Relaxed crystal structures

ScNiGe (Pnma), relaxed in PBE:
{"group": "Pnma", "cell": {"a": 6.487, "b": 4.098, "c": 7.094}, "sites": [["Sc", "4c", 0.0057, 0.25, 0.7075], ["Ge", "4c", 0.2042, 0.25, 0.0924], ["Ni", "4c", 0.3104, 0.25, 0.4205]]}

ScCuGa (Pnma), relaxed in PBE:
{"group": "Pnma", "cell": {"a": 6.522, "b": 4.234, "c": 7.276}, "sites": [["Sc", "4c", 0.0044, 0.25, 0.7191], ["Ga", "4c", 0.2082, 0.25, 0.0865], ["Cu", "4c", 0.2916, 0.25, 0.4175]]}

Sc2CoNiGa2 (Pmc21), relaxed in PBE:
{"group": "Pmc2_1", "cell": {"a": 4.144, "b": 7.252, "c": 6.272}, "sites": [["Sc", "2a", 0, 0.4409, 0.02], ["Sc", "2b", 0.5, 0.0679, 0.9745], ["Ga", "2a", 0, 0.8165, 0.1649], ["Ga", "2b", 0.5, 0.684, 0.8407], ["Ni", "2a", 0, 0.1395, 0.2691], ["Co", "2b", 0.5, 0.3602, 0.7385]]}

Sc2CoNiGa2 (P21/m), no spin, relaxed in PBE:
{"group": "P2_1/m", "cell": {"a": 6.276, "b": 4.138, "c": 7.26, "beta": 90.29}, "sites": [["Sc", "2e", 0.0255, 0.25, 0.6903], ["Sc", "2e", 0.5203, 0.25, 0.8164], ["Ga", "2e", 0.1613, 0.25, 0.0661], ["Ga", "2e", 0.6636, 0.25, 0.4333], ["Ni", "2e", 0.2676, 0.25, 0.3894], ["Co", "2e", 0.7643, 0.25, 0.1109]]}

Sc2CoCuGa2 (P21/m), relaxed in PBE:
{"group": "P2_1/m", "cell": {"a": 6.363, "b": 4.18, "c": 7.306, "beta": 90.21}, "sites": [["Sc", "2e", 0.013, 0.25, 0.7186], ["Sc", "2e", 0.5081, 0.25, 0.8034], ["Ga", "2e", 0.1874, 0.25, 0.0781], ["Ga", "2e", 0.7005, 0.25, 0.4164], ["Cu", "2e", 0.286, 0.25, 0.4085], ["Co", "2e", 0.7745, 0.25, 0.0904]]}

ScNiCuGa (F-43m), relaxed in PBE:
{"group": "F-43m", "cell": {"a": 6.127}, "sites": [["Sc", "4a", 0, 0, 0], ["Ga", "4b", 0.5, 0.5, 0.5], ["Ni", "4c", 0.25, 0.25, 0.25], ["Cu", "4d", 0.75, 0.75, 0.75]]}

ScNi2Ga (P63/mmc), relaxed in PBE:
{"group": "P6_3/mmc", "cell": {"a": 4.096, "c": 8.074}, "sites": [["Sc", "2c", "1/3", "2/3", 0.25], ["Ga", "2a", 0, 0, 0], ["Ni", "4f", "1/3", "2/3", 0.5815]]}

ScNi2Ga (Pnma), relaxed in PBE:
{"group": "Pnma", "cell": {"a": 6.847, "b": 6.578, "c": 5.243}, "sites": [["Sc", "4c", 0.0308, 0.25, 0.6528], ["Ga", "4c", 0.3851, 0.25, 0.3493], ["Ni", "8d", 0.183, 0.0547, 0.0781]]}

ScNiGa (Imm2), no spin, relaxed in PBE:
{"group": "Imm2", "cell": {"a": 4.164, "b": 6.533, "c": 7.121}, "sites": [["Sc", "2a", 0, 0, 0.705], ["Sc", "2b", 0, 0.5, 0.7833], ["Ga", "4d", 0, 0.2087, 0.0802], ["Ni", "4d", 0, 0.2946, 0.4117]]}

Sc4Ni5Ga3 (Pm), relaxed in PBE:
{"group": "Pm", "cell": {"a": 6.275, "b": 4.091, "c": 7.249, "beta": 89.05}, "sites": [["Sc", "1a", 0.02, 0, 0.695], ["Sc", "1a", 0.5129, 0, 0.8249], ["Sc", "1b", 0.9774, 0.5, 0.3105], ["Sc", "1b", 0.4667, 0.5, 0.1886], ["Ni", "1a", 0.1534, 0, 0.0695], ["Ga", "1a", 0.662, 0, 0.4388], ["Ga", "1b", 0.8394, 0.5, 0.9384], ["Ga", "1b", 0.3352, 0.5, 0.5704], ["Ni", "1a", 0.2664, 0, 0.3914], ["Ni", "1a", 0.7638, 0, 0.1145], ["Ni", "1b", 0.7266, 0.5, 0.6174], ["Ni", "1b", 0.2284, 0.5, 0.8923]]}
